Relaxed point defects in Cd5Sn3Ge2N10 (Pna21)

Each is one defect in a periodic cell, named by the atoms that it adds and removes. Nearby atoms may have rearranged, and its site needn't be the most stable one. Unless it was free, the lattice is the bulk crystal's, which may come from another functional.

Ge in place of one Cd atom (Cd39Ge17N80Sn24, charge +2), relaxed in r2SCAN:
160
Lattice="0 7.0537 -5.6118 0 7.0537 5.6118 29.4611 0 0" pbc="T T T"
N 6.216 7.831 -3.784
N 12.149 7.827 -3.727
N 18.241 4.656 -3.635
N 23.858 7.714 -3.56
N 0.383 7.859 -3.6
N 18.076 7.708 -3.51
N 0.75 4.506 -3.403
N 6.64 4.538 -3.396
N 12.394 4.554 -3.36
N 24.038 4.604 -3.351
N 3.499 5.942 -3.396
N 9.336 5.991 -3.372
N 21.341 6.029 -3.359
N 27.102 6.032 -3.407
N 15.479 6.079 -3.348
Cd 2.521 7.948 -2.874
Cd 8.271 7.969 -2.852
Cd 5.47 9.733 -2.854
Ge 2.548 4.409 -2.844
Ge 8.418 4.43 -2.833
Sn 20.224 4.406 -2.817
Sn 26.039 4.389 -2.821
Sn 29.081 6.138 -2.833
Sn 5.477 6.162 -2.848
Sn 11.29 6.203 -2.803
Ge 17.251 6.195 -2.835
Ge 23.148 6.161 -2.804
Cd 14.187 7.903 -2.777
Cd 20.248 7.893 -2.776
Cd 26.056 7.93 -2.832
Cd 11.283 9.702 -2.816
Cd 17.249 9.672 -2.775
Cd 23.046 9.697 -2.842
Cd 28.954 9.753 -2.849
Sn 14.327 4.458 -2.743
N 2.606 4.306 -0.969
N 8.552 4.316 -0.966
N 17.365 6.294 -0.951
N 2.607 11.357 -0.969
N 8.547 11.362 -0.967
N 23.198 6.304 -0.937
N 20.222 4.161 -0.764
N 26.112 4.178 -0.767
N 29.054 6.266 -0.791
N 5.583 6.406 -0.794
N 11.474 6.424 -0.752
N 26.111 11.234 -0.769
N 17.505 13.053 -0.794
N 14.392 4.334 -0.701
N 14.35 11.401 -0.731
N 2.352 1.032 -0.619
N 8.116 1.014 -0.586
N 25.94 1.12 -0.578
N 17.079 2.392 -0.575
N 5.418 2.461 -0.589
N 28.691 2.555 -0.592
N 2.35 8.085 -0.619
N 8.123 8.063 -0.585
N 25.918 8.186 -0.571
N 5.419 9.511 -0.589
N 22.751 9.63 -0.566
N 28.685 9.607 -0.593
N 20.026 11.215 -0.634
N 13.998 0.975 -0.537
N 20.132 1.048 -0.52
N 11.254 2.415 -0.548
N 22.799 2.531 -0.536
N 14.068 8.068 -0.516
N 20.137 8.102 -0.517
N 11.266 9.47 -0.547
N 17.261 9.808 -0.405
Cd 6.444 4.436 -0.055
Cd 26.948 6.179 -0.05
Cd 6.441 11.487 -0.056
Sn 0.394 0.931 -0.031
Ge 6.316 0.901 -0.039
Ge 12.18 0.88 0.01
Sn 23.984 0.904 -0.003
Sn 9.247 2.641 -0.023
Ge 21.024 2.629 0.011
Sn 3.439 2.677 -0.042
Ge 26.911 2.653 -0.023
Cd 0.521 4.37 -0.049
Cd 12.198 4.415 -0.017
Cd 18.1 4.358 0.001
Cd 24.006 4.401 -0.016
Cd 21.177 6.102 0.013
Cd 3.426 6.183 -0.05
Cd 9.266 6.212 -0.027
Sn 0.391 7.984 -0.032
Ge 6.32 7.953 -0.039
Ge 12.22 7.953 0.015
Sn 23.952 7.981 -0.017
Sn 3.439 9.727 -0.042
Sn 9.254 9.691 -0.024
Ge 26.907 9.71 -0.022
Cd 0.523 11.42 -0.049
Ge 18.22 11.447 0.024
Cd 12.178 11.476 -0.004
Cd 24.013 11.452 -0.003
Cd 3.425 13.236 -0.05
Cd 21.203 13.212 0.005
Cd 26.962 13.227 -0.05
Cd 9.24 13.262 -0.023
Cd 15.192 13.281 0.029
Sn 18.192 0.796 0.056
Sn 15.116 2.592 0.053
Cd 15.246 6.23 0.059
Sn 18.195 7.903 0.057
Sn 15.142 9.734 0.069
Ge 21.007 9.656 0.054
N 6.218 7.831 1.828
N 20.908 2.747 1.889
N 26.83 2.753 1.85
N 12.166 7.829 1.885
N 20.915 9.774 1.903
N 26.828 9.808 1.852
N 3.328 2.887 2.012
N 9.175 2.885 2.029
N 23.839 7.716 2.038
N 0.383 7.861 2.011
N 3.329 9.94 2.012
N 9.179 9.939 2.028
N 15.16 2.733 2.099
N 18.061 7.637 2.119
N 15.165 9.811 2.1
N 0.75 4.506 2.208
N 6.639 4.54 2.216
N 12.386 4.554 2.236
N 24.044 4.609 2.249
N 3.499 5.943 2.216
N 9.336 5.991 2.234
N 27.102 6.034 2.203
N 18.215 4.58 2.252
N 21.329 6.007 2.295
N 15.508 6.075 2.342
Cd 2.521 7.948 2.738
Ge 2.548 4.409 2.768
Ge 8.417 4.431 2.778
Sn 14.318 4.444 2.84
Sn 20.178 4.4 2.825
Sn 26.039 4.39 2.787
Ge 17.291 6.083 2.843
Sn 29.081 6.139 2.777
Sn 5.477 6.163 2.764
Sn 11.29 6.205 2.803
Ge 23.148 6.155 2.803
Cd 14.205 7.912 2.82
Cd 20.233 7.879 2.846
Cd 26.046 7.929 2.769
Cd 8.273 7.969 2.759
Cd 5.47 9.732 2.758
Cd 11.287 9.7 2.798
Cd 17.256 9.654 2.812
Cd 23.054 9.688 2.812
Cd 28.953 9.752 2.763
N 23.212 6.288 4.672
N 29.064 6.264 4.819
N 5.582 6.406 4.819
N 11.426 6.409 4.859

Ge in place of one Cd atom (Cd39Ge17N80Sn24, charge +1, atomic moments summing to 0.7 μB), loosely relaxed in r2SCAN:
160
Lattice="0 7.0537 -5.6118 0 7.0537 5.6118 29.4611 0 0" pbc="T T T"
N 6.216 7.833 -3.777
N 12.14 7.829 -3.729
N 18.245 4.653 -3.645
N 23.869 7.709 -3.558
N 0.388 7.859 -3.594
N 18.074 7.704 -3.525
N 0.752 4.508 -3.397
N 6.636 4.541 -3.39
N 12.39 4.556 -3.363
N 24.043 4.602 -3.351
N 3.501 5.943 -3.389
N 9.332 5.991 -3.367
N 21.348 6.028 -3.364
N 27.105 6.031 -3.402
N 15.478 6.078 -3.364
Cd 2.523 7.949 -2.868
Ge 2.548 4.411 -2.837
Ge 8.419 4.431 -2.828
Sn 20.216 4.406 -2.819
Sn 26.033 4.389 -2.816
Sn 14.335 4.457 -2.754
Sn 29.077 6.139 -2.827
Sn 5.48 6.165 -2.84
Sn 11.295 6.204 -2.802
Ge 17.256 6.187 -2.846
Ge 23.145 6.159 -2.803
Cd 14.199 7.897 -2.784
Cd 20.233 7.89 -2.781
Cd 26.046 7.932 -2.828
Cd 8.282 7.969 -2.847
Cd 5.475 9.735 -2.847
Cd 11.294 9.705 -2.815
Cd 17.25 9.67 -2.784
Cd 23.034 9.692 -2.839
Cd 28.951 9.753 -2.844
N 2.606 4.307 -0.962
N 8.541 4.315 -0.961
N 17.366 6.277 -0.967
N 2.608 11.359 -0.963
N 8.535 11.362 -0.962
N 23.209 6.3 -0.937
N 20.241 4.161 -0.766
N 26.118 4.179 -0.762
N 29.055 6.267 -0.784
N 5.578 6.41 -0.786
N 26.116 11.235 -0.764
N 17.5 13.061 -0.813
N 14.377 4.333 -0.711
N 11.453 6.426 -0.75
N 14.342 11.394 -0.737
N 2.352 1.034 -0.612
N 8.112 1.016 -0.581
N 25.947 1.12 -0.572
N 17.076 2.399 -0.587
N 5.415 2.463 -0.582
N 28.696 2.555 -0.586
N 2.35 8.087 -0.613
N 8.118 8.066 -0.58
N 25.923 8.187 -0.565
N 5.416 9.513 -0.582
N 22.758 9.625 -0.566
N 28.69 9.608 -0.586
N 20.037 11.215 -0.643
N 13.988 0.974 -0.545
N 20.137 1.05 -0.525
N 11.246 2.416 -0.548
N 22.811 2.527 -0.536
N 14.049 8.06 -0.524
N 20.136 8.101 -0.521
N 11.256 9.471 -0.548
N 17.255 9.808 -0.425
Sn 18.186 0.797 0.039
Sn 0.392 0.931 -0.025
Ge 6.317 0.904 -0.033
Ge 12.181 0.88 0.009
Sn 23.981 0.899 -0.001
Sn 9.252 2.642 -0.02
Sn 15.118 2.593 0.044
Ge 21.028 2.626 0.009
Sn 3.439 2.678 -0.035
Ge 26.911 2.654 -0.018
Cd 0.516 4.371 -0.043
Cd 6.447 4.439 -0.049
Cd 12.207 4.419 -0.018
Cd 18.106 4.355 -0.015
Cd 23.994 4.398 -0.015
Cd 21.164 6.109 0.006
Cd 3.425 6.185 -0.043
Cd 9.271 6.212 -0.023
Cd 15.262 6.228 0.043
Cd 26.938 6.181 -0.046
Sn 18.178 7.902 0.038
Sn 0.389 7.985 -0.025
Ge 6.322 7.956 -0.033
Ge 12.217 7.952 0.012
Sn 23.947 7.979 -0.016
Sn 3.439 9.729 -0.035
Sn 9.258 9.693 -0.021
Ge 21.004 9.654 0.049
Ge 26.906 9.711 -0.016
Cd 0.518 11.42 -0.042
Cd 24 11.447 -0.002
Cd 6.443 11.491 -0.049
Cd 12.191 11.476 -0.006
Ge 18.216 11.451 0.01
Cd 3.424 13.238 -0.043
Cd 21.19 13.209 -0.002
Cd 26.952 13.228 -0.045
Cd 9.247 13.262 -0.019
Cd 15.211 13.277 0.01
Sn 15.151 9.719 0.052
N 6.217 7.834 1.834
N 20.918 2.744 1.887
N 26.84 2.755 1.856
N 12.155 7.831 1.884
N 20.928 9.778 1.898
N 26.837 9.81 1.858
N 3.33 2.889 2.02
N 9.169 2.886 2.033
N 23.851 7.713 2.04
N 0.388 7.86 2.018
N 3.33 9.942 2.019
N 9.173 9.939 2.033
N 15.151 2.73 2.09
N 18.065 7.638 2.107
N 15.158 9.807 2.088
N 0.752 4.508 2.215
N 6.635 4.542 2.221
N 12.381 4.555 2.235
N 18.219 4.582 2.237
N 24.049 4.605 2.25
N 3.5 5.944 2.223
N 9.332 5.991 2.239
N 27.105 6.032 2.208
N 21.338 6.008 2.29
N 15.506 6.072 2.329
Cd 2.522 7.949 2.744
Ge 2.548 4.411 2.774
Ge 8.418 4.432 2.783
Sn 14.323 4.443 2.834
Sn 20.178 4.401 2.82
Sn 26.034 4.389 2.792
Ge 17.295 6.086 2.832
Sn 29.077 6.139 2.783
Sn 5.48 6.166 2.771
Sn 11.295 6.205 2.805
Ge 23.146 6.153 2.804
Cd 14.217 7.908 2.811
Cd 20.222 7.881 2.837
Cd 26.036 7.93 2.773
Cd 8.284 7.968 2.764
Cd 5.475 9.734 2.765
Cd 11.299 9.704 2.798
Cd 17.26 9.655 2.798
Cd 23.041 9.684 2.811
Cd 28.949 9.753 2.769
N 23.222 6.285 4.672
N 29.066 6.264 4.826
N 5.577 6.41 4.826
N 11.414 6.411 4.861

Sn in place of one N atom (Cd40Ge16N79Sn25, charge +1), relaxed in r2SCAN:
160
Lattice="0 7.0537 -5.6118 0 7.0537 5.6118 29.4611 0 0" pbc="T T T"
N 6.178 7.83 -3.759
N 12.095 7.829 -3.709
N 23.89 7.676 -3.574
N 0.391 7.841 -3.581
N 0.748 4.489 -3.386
N 6.594 4.536 -3.37
N 24.096 4.544 -3.393
N 12.292 4.559 -3.365
N 3.479 5.933 -3.371
N 9.269 5.993 -3.354
N 21.398 5.984 -3.4
N 27.122 6.004 -3.402
N 18.236 4.602 -3.285
N 15.443 6.02 -3.3
Sn 18.246 8.221 -3.325
Cd 23.168 9.736 -2.877
Sn 26.074 4.349 -2.829
Ge 2.539 4.398 -2.819
Ge 8.374 4.428 -2.808
Sn 20.218 4.387 -2.778
Ge 23.216 6.085 -2.844
Sn 29.089 6.122 -2.814
Sn 5.453 6.164 -2.819
Sn 11.228 6.211 -2.789
Cd 2.52 7.939 -2.846
Cd 14.18 7.89 -2.808
Cd 26.075 7.905 -2.833
Cd 8.24 7.969 -2.823
Cd 5.451 9.727 -2.821
Cd 11.242 9.689 -2.788
Cd 28.965 9.733 -2.836
Sn 14.224 4.438 -2.735
Ge 17.198 6.034 -2.631
Cd 20.892 7.925 -2.534
Cd 16.997 10.341 -2.433
N 23.236 6.263 -0.976
N 2.599 4.295 -0.947
N 8.491 4.303 -0.943
N 2.598 11.347 -0.947
N 8.49 11.362 -0.944
N 26.153 4.152 -0.775
N 17.249 6.191 -0.755
N 29.073 6.247 -0.775
N 5.551 6.405 -0.767
N 20.274 11.212 -0.756
N 26.139 11.201 -0.769
N 20.229 1.065 -0.732
N 17.003 2.549 -0.742
N 20.309 4.14 -0.733
N 14.247 4.316 -0.697
N 11.346 6.408 -0.737
N 14.309 11.392 -0.745
N 2.351 1.02 -0.595
N 8.077 1.006 -0.561
N 25.987 1.089 -0.574
N 5.394 2.456 -0.563
N 22.89 2.504 -0.555
N 28.716 2.536 -0.58
N 13.909 8.028 -0.561
N 2.351 8.074 -0.597
N 8.076 8.067 -0.56
N 25.964 8.147 -0.575
N 5.394 9.512 -0.562
N 22.813 9.527 -0.615
N 28.71 9.586 -0.586
N 13.962 0.963 -0.489
N 11.195 2.398 -0.537
N 11.193 9.472 -0.528
N 20.153 8.087 -0.442
Sn 18.2 0.928 -0.334
N 17.006 9.615 -0.34
Ge 21.096 2.585 -0.052
Cd 21.175 13.209 -0.062
Sn 0.397 0.908 -0.009
Ge 6.288 0.896 -0.012
Ge 12.15 0.878 0.03
Sn 24.022 0.86 -0.02
Sn 9.209 2.634 -0.002
Sn 15.099 2.615 0.016
Ge 26.934 2.628 -0.02
Sn 3.424 2.667 -0.014
Cd 18.143 4.309 0.025
Cd 0.518 4.352 -0.026
Cd 6.407 4.434 -0.026
Cd 12.111 4.41 -0.002
Cd 24.034 4.376 -0.034
Cd 21.201 6.059 0.028
Cd 26.964 6.147 -0.043
Cd 3.408 6.17 -0.02
Cd 9.193 6.202 0.002
Cd 15.127 6.222 0.031
Ge 12.119 7.927 0.017
Sn 18.116 7.907 -0.019
Sn 23.995 7.921 -0.025
Sn 0.397 7.963 -0.011
Ge 6.287 7.952 -0.011
Sn 3.424 9.72 -0.014
Sn 9.206 9.696 0.002
Ge 21.054 9.7 0.019
Ge 26.93 9.677 -0.022
Cd 0.517 11.401 -0.026
Cd 24.007 11.393 -0.041
Cd 6.407 11.49 -0.023
Cd 12.155 11.481 -0.005
Cd 3.407 13.223 -0.02
Cd 26.967 13.192 -0.04
Cd 9.21 13.257 0
Cd 15.247 13.265 0.041
Sn 14.986 9.655 0.077
Cd 18.181 11.568 0.085
N 21.008 2.715 1.838
N 26.87 9.772 1.849
N 26.855 2.728 1.852
N 6.179 7.829 1.853
N 12.075 7.819 1.891
N 20.997 9.824 1.868
N 3.313 2.876 2.037
N 23.897 7.685 2.028
N 0.401 7.844 2.029
N 18.052 7.769 2.044
N 3.315 9.931 2.037
N 15.122 2.75 2.08
N 9.122 2.881 2.05
N 14.967 9.77 2.104
N 9.119 9.936 2.053
N 0.749 4.489 2.226
N 6.592 4.533 2.24
N 12.293 4.549 2.248
N 24.114 4.616 2.221
N 18.28 4.788 2.207
N 3.48 5.932 2.241
N 27.137 6.016 2.206
N 9.267 5.988 2.26
N 21.392 5.97 2.257
N 15.43 6.081 2.26
Cd 20.254 7.865 2.641
Cd 17.131 9.722 2.638
Ge 17.238 6.255 2.739
Ge 2.539 4.397 2.792
Ge 8.371 4.425 2.803
Sn 20.211 4.372 2.799
Sn 26.083 4.373 2.79
Sn 14.234 4.476 2.824
Ge 23.176 6.139 2.796
Sn 29.099 6.128 2.798
Sn 5.454 6.162 2.793
Sn 11.224 6.207 2.824
Cd 2.527 7.94 2.767
Cd 26.067 7.905 2.775
Cd 8.241 7.97 2.788
Cd 23.065 9.644 2.793
Cd 5.453 9.728 2.79
Cd 11.246 9.696 2.81
Cd 28.971 9.731 2.781
Cd 14.131 7.867 2.868
N 17.298 6.276 4.61
N 23.266 6.251 4.662
N 29.076 6.244 4.838
N 5.549 6.405 4.844
N 11.373 6.413 4.876

Sn in place of one N atom (Cd40Ge16N79Sn25, charge +3), relaxed in r2SCAN:
160
Lattice="0 7.0537 -5.6118 0 7.0537 5.6118 29.4611 0 0" pbc="T T T"
N 6.183 7.838 -3.806
N 12.099 7.847 -3.735
N 0.391 7.841 -3.607
N 23.891 7.65 -3.527
N 0.756 4.483 -3.418
N 6.602 4.545 -3.418
N 24.118 4.483 -3.365
N 12.31 4.591 -3.394
N 3.483 5.937 -3.413
N 9.274 6.01 -3.397
N 27.131 5.985 -3.407
N 18.274 4.703 -3.279
N 21.422 5.998 -3.344
N 15.48 6.095 -3.315
Sn 18.842 8.369 -3.263
Ge 2.555 4.399 -2.857
Sn 5.459 6.171 -2.866
Cd 2.537 7.942 -2.884
Cd 8.229 7.99 -2.867
Cd 5.457 9.737 -2.869
Cd 23.319 9.724 -2.856
Cd 28.998 9.733 -2.851
Sn 26.123 4.319 -2.82
Ge 8.374 4.445 -2.849
Ge 23.268 6.021 -2.824
Sn 29.118 6.118 -2.838
Sn 11.213 6.236 -2.815
Cd 14.125 7.94 -2.797
Cd 26.136 7.88 -2.807
Cd 11.217 9.712 -2.82
Sn 20.258 4.418 -2.709
Sn 14.211 4.473 -2.743
Ge 17.115 5.918 -2.552
Cd 16.932 10.158 -2.481
Cd 21.324 7.867 -2.153
N 2.607 4.298 -0.985
N 8.509 4.324 -0.986
N 2.606 11.352 -0.985
N 8.509 11.383 -0.987
N 23.206 6.268 -0.949
N 26.144 4.135 -0.766
N 29.085 6.247 -0.8
N 17.283 6.26 -0.774
N 5.564 6.413 -0.815
N 11.375 6.426 -0.765
N 26.132 11.179 -0.759
N 20.201 1.017 -0.731
N 20.283 4.117 -0.672
N 14.302 4.366 -0.712
N 20.261 11.202 -0.652
N 14.315 11.407 -0.739
N 2.358 1.023 -0.633
N 8.088 1.024 -0.606
N 25.978 1.076 -0.559
N 11.209 2.43 -0.567
N 5.405 2.466 -0.61
N 17.056 2.545 -0.633
N 28.711 2.533 -0.591
N 2.363 8.077 -0.635
N 8.086 8.079 -0.606
N 13.925 8.06 -0.554
N 25.967 8.13 -0.559
N 5.406 9.521 -0.61
N 11.198 9.491 -0.559
N 22.778 9.466 -0.612
N 28.712 9.581 -0.605
N 13.967 1.003 -0.512
N 22.852 2.494 -0.403
N 17.011 9.603 -0.353
N 20.179 8.072 -0.265
Sn 18.188 0.867 -0.234
Ge 6.293 0.907 -0.058
Sn 3.437 2.671 -0.055
Cd 0.545 4.35 -0.055
Cd 6.41 4.443 -0.072
Cd 3.426 6.172 -0.061
Ge 6.292 7.961 -0.058
Sn 3.438 9.726 -0.056
Cd 0.543 11.4 -0.057
Cd 6.41 11.5 -0.071
Cd 3.425 13.227 -0.062
Sn 24.039 0.837 0.023
Sn 0.415 0.909 -0.033
Ge 12.141 0.906 0.004
Ge 21.034 2.523 -0.029
Sn 15.09 2.641 0.017
Ge 26.946 2.614 -0.011
Sn 9.203 2.654 -0.04
Cd 12.108 4.433 -0.025
Cd 24.067 4.376 -0.012
Cd 27.009 6.125 -0.046
Cd 9.187 6.22 -0.037
Sn 18.142 7.945 0.04
Sn 24.031 7.896 0.037
Sn 0.42 7.964 -0.037
Ge 12.111 7.954 -0.002
Sn 9.195 9.712 -0.038
Ge 26.952 9.661 -0.016
Cd 24.035 11.355 -0.017
Cd 12.118 11.497 -0.034
Cd 21.187 13.21 0.008
Cd 27.001 13.175 -0.042
Cd 9.199 13.276 -0.04
Cd 15.183 13.3 0.012
Cd 18.147 4.35 0.081
Cd 21.232 5.969 0.141
Cd 15.093 6.27 0.072
Sn 14.986 9.684 0.097
Ge 21.062 9.712 0.133
Cd 18.128 11.529 0.086
N 6.183 7.838 1.805
N 20.614 2.533 1.881
N 26.84 2.709 1.859
N 12.094 7.845 1.871
N 26.879 9.74 1.853
N 3.317 2.876 1.996
N 9.128 2.9 2.009
N 0.408 7.843 2.001
N 21.014 9.834 1.974
N 3.32 9.932 1.995
N 9.131 9.956 2.012
N 15.078 2.778 2.069
N 18.056 7.721 2.089
N 23.867 7.67 2.087
N 15.047 9.829 2.126
N 0.754 4.485 2.196
N 6.601 4.543 2.193
N 12.289 4.576 2.224
N 24.124 4.609 2.249
N 3.485 5.934 2.198
N 9.271 6.01 2.218
N 27.146 6.012 2.2
N 18.242 4.701 2.287
N 21.392 5.894 2.338
N 15.428 6.096 2.28
Sn 5.46 6.17 2.746
Cd 20.263 7.833 2.662
Cd 2.548 7.943 2.731
Cd 8.229 7.992 2.745
Cd 5.459 9.738 2.744
Cd 17.164 9.685 2.735
Ge 2.554 4.398 2.755
Ge 8.373 4.443 2.762
Sn 26.128 4.369 2.803
Sn 14.205 4.5 2.832
Sn 29.127 6.127 2.777
Sn 11.21 6.236 2.798
Ge 17.212 6.218 2.796
Cd 26.102 7.888 2.799
Cd 11.225 9.718 2.783
Cd 29.013 9.726 2.771
Sn 20.189 4.351 2.913
Ge 23.187 6.112 2.861
Cd 14.114 7.915 2.851
Cd 23.091 9.62 2.908
N 23.258 6.227 4.722
N 17.279 6.259 4.664
N 29.08 6.245 4.815
N 5.563 6.415 4.796
N 11.393 6.437 4.846

Sn in place of one N atom (Cd40Ge16N79Sn25, charge -1), loosely relaxed in r2SCAN:
160
Lattice="0 7.0537 -5.6118 0 7.0537 5.6118 29.4611 0 0" pbc="T T T"
N 12.135 7.753 -3.792
N 6.11 7.835 -3.74
N 18.177 7.666 -3.545
N 23.92 7.698 -3.544
N 0.374 7.856 -3.537
N 12.437 4.507 -3.425
N 6.558 4.562 -3.356
N 9.262 5.971 -3.392
N 27.107 6.026 -3.358
N 15.542 6.135 -3.382
N 0.713 4.506 -3.344
N 18.26 4.634 -3.342
N 24.076 4.597 -3.342
N 3.432 5.946 -3.341
N 21.397 6.032 -3.346
Sn 11.271 6.133 -2.958
Sn 14.449 4.444 -2.92
Ge 2.5 4.412 -2.785
Ge 8.348 4.444 -2.797
Sn 20.233 4.416 -2.794
Sn 26.036 4.381 -2.782
Sn 29.061 6.141 -2.768
Sn 5.407 6.171 -2.792
Ge 17.323 6.184 -2.794
Ge 23.174 6.152 -2.791
Cd 8.177 7.907 -2.819
Cd 20.285 7.906 -2.793
Cd 26.054 7.931 -2.79
Cd 2.5 7.96 -2.805
Cd 14.195 7.966 -2.85
Cd 5.442 9.746 -2.802
Cd 17.427 9.663 -2.799
Cd 23.064 9.671 -2.801
Cd 28.942 9.748 -2.787
Cd 10.903 9.217 -2.592
N 8.447 11.359 -0.952
N 2.568 4.309 -0.913
N 8.464 4.327 -0.934
N 14.47 4.331 -0.884
N 17.392 6.281 -0.919
N 23.285 6.277 -0.927
N 11.34 6.476 -0.909
N 2.572 11.362 -0.911
N 11.135 2.328 -0.726
N 20.34 4.18 -0.739
N 26.145 4.174 -0.729
N 29.056 6.265 -0.73
N 5.504 6.418 -0.744
N 20.347 11.232 -0.736
N 26.145 11.227 -0.729
N 14.5 11.394 -0.679
N 2.327 1.042 -0.555
N 13.974 1.019 -0.563
N 17.128 2.483 -0.579
Cd 12.231 4.402 -0.594
N 13.968 8.023 -0.582
N 2.328 8.093 -0.555
N 8.042 8.055 -0.552
N 17.153 9.528 -0.56
N 8.039 1.028 -0.534
N 20.205 1.08 -0.527
N 25.981 1.116 -0.529
N 5.367 2.481 -0.536
N 22.88 2.521 -0.543
N 28.706 2.555 -0.536
N 20.21 8.127 -0.541
N 25.982 8.17 -0.531
N 5.37 9.53 -0.545
N 22.88 9.572 -0.541
N 28.707 9.609 -0.537
N 11.154 9.439 -0.393
Cd 12.272 11.446 -0.181
Sn 0.374 0.926 0.036
Ge 6.263 0.917 0.011
Ge 12.16 0.9 -0.037
Sn 18.225 0.867 0.021
Sn 24.003 0.89 0.016
Sn 15.154 2.635 0.019
Ge 21.092 2.64 0.014
Sn 3.406 2.688 0.02
Sn 9.227 2.65 -0.024
Ge 26.92 2.651 0.024
Cd 0.492 4.37 0.019
Cd 18.164 4.392 0.005
Cd 24 4.384 0.017
Cd 6.415 4.458 0
Cd 21.198 6.146 -0.001
Cd 3.382 6.184 0.019
Cd 9.281 6.208 0
Cd 15.253 6.209 -0.013
Cd 26.936 6.166 0.005
Ge 12.174 7.894 -0.002
Sn 18.236 7.896 0.014
Sn 24.005 7.942 0.016
Sn 0.375 7.98 0.036
Ge 6.26 7.962 0.002
Sn 15.176 9.604 0.008
Sn 3.41 9.737 0.018
Sn 9.154 9.701 0.026
Ge 21.091 9.689 0.014
Ge 26.921 9.705 0.024
Cd 0.495 11.423 0.017
Cd 23.998 11.437 0.015
Cd 6.394 11.518 -0.014
Cd 18.169 11.452 0.008
Cd 3.383 13.241 0.011
Cd 21.194 13.204 0.005
Cd 26.936 13.219 0.005
Cd 9.203 13.268 -0.043
Cd 15.299 13.357 -0.014
N 21.009 2.757 1.879
N 26.857 2.753 1.896
N 12.13 7.839 1.865
N 6.096 7.866 1.862
N 21.008 9.824 1.877
N 26.857 9.809 1.895
N 8.945 2.857 2.017
Sn 12.248 4.122 2.006
N 15.181 9.717 2.039
N 15.369 2.694 2.061
N 3.282 2.893 2.071
N 18.206 7.734 2.068
N 23.931 7.707 2.069
N 0.374 7.857 2.075
N 3.277 9.95 2.069
N 9.057 9.95 2.064
N 15.665 6.153 2.235
N 0.72 4.505 2.27
N 6.532 4.558 2.259
N 24.078 4.597 2.273
N 18.325 4.661 2.261
N 3.439 5.95 2.277
N 21.415 6.049 2.261
N 27.111 6.024 2.254
N 9.136 6.076 2.269
Cd 11.249 9.698 2.636
Ge 2.51 4.413 2.828
Sn 20.28 4.423 2.822
Sn 26.039 4.38 2.83
Ge 8.332 4.455 2.793
Sn 29.066 6.14 2.843
Sn 5.422 6.19 2.812
Ge 17.419 6.223 2.818
Ge 23.187 6.161 2.821
Sn 11.142 6.309 2.839
Cd 14.205 7.846 2.795
Cd 20.304 7.926 2.83
Cd 26.062 7.932 2.824
Cd 2.502 7.96 2.806
Cd 8.168 8.018 2.817
Cd 17.286 9.675 2.795
Cd 23.06 9.679 2.808
Cd 28.94 9.747 2.826
Cd 5.425 9.761 2.82
Sn 14.66 4.471 2.872
N 17.433 6.289 4.692
N 23.283 6.279 4.686
N 29.057 6.264 4.882
N 5.506 6.43 4.864
N 11.354 6.413 4.904
